Monoclinic Cr5Te6Se2 from first principles

Cr5Te6Se2 was built from Hf5Te8 (C2/m; itself a constructed crystal) by replacing 25% of the Te by Se in an ordered pattern, then replacing Hf by Cr.

The geometry is from PBEsol (Quantum ESPRESSO, 45 Ry cutoff) under symmetry constraints. Single-point runs followed with r2SCAN (VASP). Values from the machine-learned potential MACE-MPA-0 follow a separate relaxation.

Computing times, on virtual CPUs of a shared Intel Xeon server
Method | k-points | One run
PBEsol (Quantum ESPRESSO) | 5×5×5 | 5.3 min on 16 CPUs
r2SCAN (VASP) | 5×5×5 | not given
OFR2 (VASP) | 5×5×5 | not given
HSE06 (VASP) | 3×3×3 | not given
MACE-MPA-0 | n/a | under 1 s on 1 CPU
PBEsol+DMFT (w2dynamics) | 6×6×6 | not given
One run is the wall time to compute the 13-atom cell from scratch, at fixed geometry with those k-points, plus any analysis of its bands, orbitals and charges, which differs between methods. DMFT's k-points and times are for primitive cells, which can have fewer atoms, and one run covers its bands and all the iterations of its loop.

The density of states is a broadened average over interpolated bands, and can be 20% or more from the value at the Fermi level itself. The spins were started parallel, and another order may lie lower.

The crystal is monoclinic (C2/m). Its primitive cell in POSCAR format:
Cr5Te6Se2
1.0
5.9609 -3.8139 0.0572
5.9609 3.8139 0.0572
-5.8374 0 6.5319
Te Se Cr
6 2 5
Direct
0.026 0.026 0.3281
0.974 0.974 0.6719
0.9534 0.4607 0.1753
0.0466 0.5393 0.8247
0.5393 0.0466 0.8247
0.4607 0.9534 0.1753
0.4635 0.4635 0.6694
0.5365 0.5365 0.3306
0 0 0
0.7164 0.2836 0.5
0.2836 0.7164 0.5
0.2719 0.2719 0.0253
0.7281 0.7281 0.9747

Property | Method and value
Formation energy (eV/atom) | PBEsol gives −0.225, MACE-MPA-0 gives −0.325
Spin moment per atom (μB) | PBEsol gives 1.09, r2SCAN gives 1.10
Volume per atom (Å³) | PBEsol gives 23.04, MACE-MPA-0 gives 25.06
Bulk modulus (GPa) | MACE-MPA-0 gives 38
Density of states within 0.4 eV of E_F (states/eV per atom) | PBEsol gives 0.43, r2SCAN gives 0.30

It has no band gap in PBEsol, and the states at the Fermi level are mainly Cr d and Te p. Dynamical mean-field theory (PBEsol+DMFT in w2dynamics; U = 4.5 eV and J = 0.7 eV on Cr d; a static U of 3 eV on Se p and 2 eV on Te p) describes the paramagnet at 600 K. Such results depend on U and J, and some true Mott insulators stay metals. The paramagnet is a bad metal, in which d electrons of Cr scatter too strongly to form quasiparticles, so it has no mass enhancement. It has unscreened d moments of up to 3.2 μB.

At 0 K, MACE-MPA-0 finds no imaginary vibration in a supercell of 52 atoms.